LiRh6Si4 (P-6m2)

This crystal was derived from MgRh6Si4 (P-6m2; itself a constructed crystal) by replacing Mg by Li.

Structure relaxed by r2SCAN in our DFT code. Relaxed separately: the hybrid HSE06 (our DFT code) and PBEsol (our DFT code).

Computing times, on virtual CPUs of a shared AMD EPYC server
Method | k-points | One run
r2SCAN (our DFT code) | 5×5×9 | 58 s on 1 CPU
PBEsol (our DFT code) | 5×5×9 | 26 s on 1 CPU
r2SCAN+SOC (our DFT code) | 5×5×9 | 88 s on 1 CPU
HSE06 (our DFT code) | 5×5×9 | 55 s on 6 CPUs
One run is the wall time to compute the 11-atom cell from scratch, at fixed geometry with those k-points, plus any analysis of its bands, orbitals and charges, which differs between methods.

The resistivity is only the part that phonons cause in a perfect, ordered crystal, by the Boltzmann equation with harmonic phonons and no thermal expansion. In tests, half of 74 compounds measured 1.1 to 2 times r2SCAN's value, or 1.2 to 2.1 times PBEsol's, in part from their defects. A quarter measured more, carbides often several times as much, and a few about a third less than was computed. The mean over directions is the inverse of the mean conductivity, and is near a polycrystal's value. HSE06 tends to make a metal's bands too wide and its moments too large, so a GGA is often nearer to measurement.

The crystal is hexagonal (P-6m2). Its primitive cell in POSCAR format:
LiRh6Si4
1.0
6.9948 0 0
-3.4974 6.0577 0
0 0 3.6241
Li Si Rh
1 4 6
Direct
0 0 0
0.3333 0.6667 0
0.8023 0.1977 0.5
0.3954 0.1977 0.5
0.8023 0.6046 0.5
0.5339 0.4661 0
0.9322 0.4661 0
0.5339 0.0678 0
0.1944 0.8056 0.5
0.6112 0.8056 0.5
0.1944 0.3888 0.5

At 0 K, r2SCAN finds no imaginary vibration in a supercell of 176 atoms.

Property | r2SCAN | HSE06 | PBEsol
Formation energy (eV/atom) | −0.810 | −0.975 | −0.810
Volume per atom (Å³) | 13.96 | 13.76 | 13.82
Resistivity from phonons at 300 K (mean over directions), in μΩ cm | 28.7 | n/a | 31.7
Bulk modulus (GPa) | n/a | n/a | 206

It has no band gap in r2SCAN, and the states at the Fermi level are mainly Rh d. It has none in HSE06 either. BLYP in the program VASP disagrees on the volume per atom, giving 14.94 Å³.